Relaxed crystal structures

UHf4N6 (Cmcm), relaxed in r2SCAN+rVV10:
{"group": "Cmcm", "cell": {"a": 3.188, "b": 10.621, "c": 16}, "sites": [["U", "4c", 0, 0.1572, 0.25], ["Hf", "8f", 0, 0.0997, 0.6337], ["Hf", "8f", 0, 0.3652, 0.5472], ["N", "4a", 0, 0, 0], ["N", "4c", 0, 0.8127, 0.25], ["N", "8f", 0, 0.2701, 0.0845], ["N", "8f", 0, 0.4645, 0.6605]]}

CaNi4O6 (Cmcm), relaxed in r2SCAN+rVV10:
{"group": "Cmcm", "cell": {"a": 2.973, "b": 9.603, "c": 14.84}, "sites": [["Ca", "4c", 0, 0.1558, 0.25], ["Ni", "8f", 0, 0.0914, 0.6327], ["Ni", "8f", 0, 0.3634, 0.5412], ["O", "4a", 0, 0, 0], ["O", "4c", 0, 0.8328, 0.25], ["O", "8f", 0, 0.2735, 0.075], ["O", "8f", 0, 0.4555, 0.6506]]}

CoHf6N4 (Cmcm), relaxed in r2SCAN+rVV10:
{"group": "Cmcm", "cell": {"a": 3.212, "b": 10.788, "c": 16.806}, "sites": [["Co", "4c", 0, 0.1602, 0.25], ["Hf", "4a", 0, 0, 0], ["Hf", "4c", 0, 0.8414, 0.25], ["Hf", "8f", 0, 0.2737, 0.0825], ["Hf", "8f", 0, 0.4571, 0.6563], ["N", "8f", 0, 0.0934, 0.6195], ["N", "8f", 0, 0.3624, 0.5383]]}

CoTi6N4 (Cmcm), relaxed in r2SCAN+rVV10:
{"group": "Cmcm", "cell": {"a": 2.992, "b": 10.102, "c": 15.727}, "sites": [["Co", "4c", 0, 0.1626, 0.25], ["Ti", "4a", 0, 0, 0], ["Ti", "4c", 0, 0.8454, 0.25], ["Ti", "8f", 0, 0.276, 0.0803], ["Ti", "8f", 0, 0.4585, 0.6539], ["N", "8f", 0, 0.0925, 0.6214], ["N", "8f", 0, 0.3626, 0.54]]}

FeTi6N4 (Cmcm), relaxed in r2SCAN+rVV10:
{"group": "Cmcm", "cell": {"a": 2.982, "b": 10.1, "c": 15.745}, "sites": [["Fe", "4c", 0, 0.1637, 0.25], ["Ti", "4a", 0, 0, 0], ["Ti", "4c", 0, 0.8444, 0.25], ["Ti", "8f", 0, 0.2756, 0.0815], ["Ti", "8f", 0, 0.4564, 0.6543], ["N", "8f", 0, 0.0923, 0.621], ["N", "8f", 0, 0.3617, 0.5394]]}

K2Cu3US5 (Cmcm), relaxed in r2SCAN+rVV10:
{"group": "Cmcm", "cell": {"a": 3.905, "b": 13.778, "c": 17.54}, "sites": [["K", "8f", 0, 0.2644, 0.1328], ["Cu", "4c", 0, 0.0546, 0.25], ["Cu", "8f", 0, 0.4585, 0.6455], ["U", "4a", 0, 0, 0], ["S", "4c", 0, 0.6473, 0.25], ["S", "8f", 0, 0.054, 0.6441], ["S", "8f", 0, 0.3731, 0.5321]]}

CaFe4O6 (Cmcm), relaxed in r2SCAN+rVV10:
{"group": "Cmcm", "cell": {"a": 3.094, "b": 9.641, "c": 15.236}, "sites": [["Ca", "4c", 0, 0.1391, 0.25], ["Fe", "8f", 0, 0.1131, 0.6333], ["Fe", "8f", 0, 0.3651, 0.5485], ["O", "4a", 0, 0, 0], ["O", "4c", 0, 0.8177, 0.25], ["O", "8f", 0, 0.2742, 0.0763], ["O", "8f", 0, 0.4684, 0.6545]]}

Y5Co5Ga (Cmcm), relaxed in r2SCAN+rVV10:
{"group": "Cmcm", "cell": {"a": 4.222, "b": 10.202, "c": 19.985}, "sites": [["Y", "4c", 0, 0.2698, 0.25], ["Y", "8f", 0, -0.0173, 0.1548], ["Y", "8f", 0, 0.274, 0.0662], ["Co", "4c", 0, 0.574, 0.25], ["Co", "8f", 0, 0.3227, 0.6519], ["Co", "8f", 0, 0.4347, 0.5537], ["Ga", "4a", 0, 0, 0]]}

ThHf4N6 (Cmcm), relaxed in r2SCAN+rVV10:
{"group": "Cmcm", "cell": {"a": 3.221, "b": 10.597, "c": 16.217}, "sites": [["Th", "4c", 0, 0.1541, 0.25], ["Hf", "8f", 0, 0.1009, 0.6313], ["Hf", "8f", 0, 0.365, 0.5455], ["N", "4a", 0, 0, 0], ["N", "4c", 0, 0.8225, 0.25], ["N", "8f", 0, 0.2689, 0.0851], ["N", "8f", 0, 0.4623, 0.6585]]}
